Relaxed structures: In0.3125Al0.5Ga0.1875As/In0.5Al0.5As on InP(001)

Each layer is strained to the substrate's lattice, and an alloy is one quasirandom cell.

A superlattice of the two layers (Al22As48Ga5In21), relaxed in r2SCAN:
96
Lattice="8.3226 0 0 0 8.3226 0 0 0 34.6302" pbc="T T T"
Al 4.172 4.175 0.688
Ga 8.308 4.172 0.689
In 4.176 8.3 0.69
In 8.31 8.301 0.696
As 2.094 4.282 2.039
As 6.227 4.073 2.07
As 2.083 8.204 2.237
As 6.242 0.101 2.266
In 2.102 2.134 3.573
Ga 6.227 2.139 3.614
Al 2.099 6.19 3.612
In 6.223 6.194 3.62
As 8.24 2.19 5.017
As 0.101 6.13 5.028
As 4.247 2.093 5.104
As 4.062 6.233 5.117
In 0.003 0.002 6.461
Al 4.161 0.004 6.471
Al 0.002 4.159 6.458
Al 4.16 4.16 6.456
As 2.082 4.146 7.806
As 6.241 4.18 7.801
As 2.178 0.007 7.941
As 6.149 8.316 7.933
Al 2.097 2.123 9.213
Ga 6.226 2.134 9.22
Al 2.099 6.192 9.219
Al 6.227 6.201 9.224
As 0.014 2.168 10.547
As 8.316 6.152 10.547
As 4.145 2.186 10.577
As 4.171 6.133 10.579
In 0.003 0.002 12.032
In 4.158 0.003 12.035
Ga 0.001 4.157 12.008
Al 4.159 4.156 12.027
As 6.235 4.068 13.376
As 2.089 4.244 13.39
As 6.244 0.106 13.584
As 2.079 8.23 13.601
Ga 6.232 2.144 14.937
Al 2.093 6.182 14.927
In 6.226 6.19 14.923
In 2.098 2.135 14.97
As 0.096 6.125 16.346
As 8.21 2.191 16.386
As 4.063 6.22 16.414
As 4.28 2.101 16.452
Al 4.179 4.178 17.797
Al 8.3 4.177 17.809
Al 4.181 8.304 17.768
In 8.296 8.304 17.804
As 2.083 4.137 19.096
As 2.198 0.021 19.192
As 6.234 4.274 19.179
As 6.116 8.216 19.276
In 2.124 2.113 20.736
In 6.202 2.114 20.696
In 2.12 6.209 20.696
Al 6.205 6.212 20.694
As 8.215 6.241 22.089
As 8.314 2.076 22.22
As 4.275 6.128 22.211
As 4.174 2.186 22.343
Al 4.196 4.197 23.726
In 8.281 4.199 23.724
In 4.199 8.282 23.724
In 8.279 8.279 23.724
As 2.186 4.277 25.13
As 6.127 4.166 25.249
As 2.078 8.216 25.24
As 6.238 0 25.359
In 2.119 2.114 26.635
Al 6.206 2.111 26.642
Al 2.116 6.214 26.629
Al 6.209 6.216 26.636
As 8.321 6.132 27.917
As 8.215 2.184 28.034
As 4.165 6.25 28.044
As 4.275 2.072 28.16
Al 4.194 4.195 29.434
Al 8.287 4.197 29.418
In 8.285 8.283 29.437
Al 4.197 8.287 29.478
As 2.075 4.177 30.692
As 6.244 4.278 30.822
As 2.17 8.313 30.849
As 6.15 8.213 30.977
In 2.093 2.14 32.32
In 6.23 2.136 32.357
In 2.095 6.187 32.367
Al 6.233 6.189 32.37
As 4.275 6.126 33.842
As 8.218 6.141 33.823
As 0.019 2.175 33.896
As 4.14 2.186 33.918
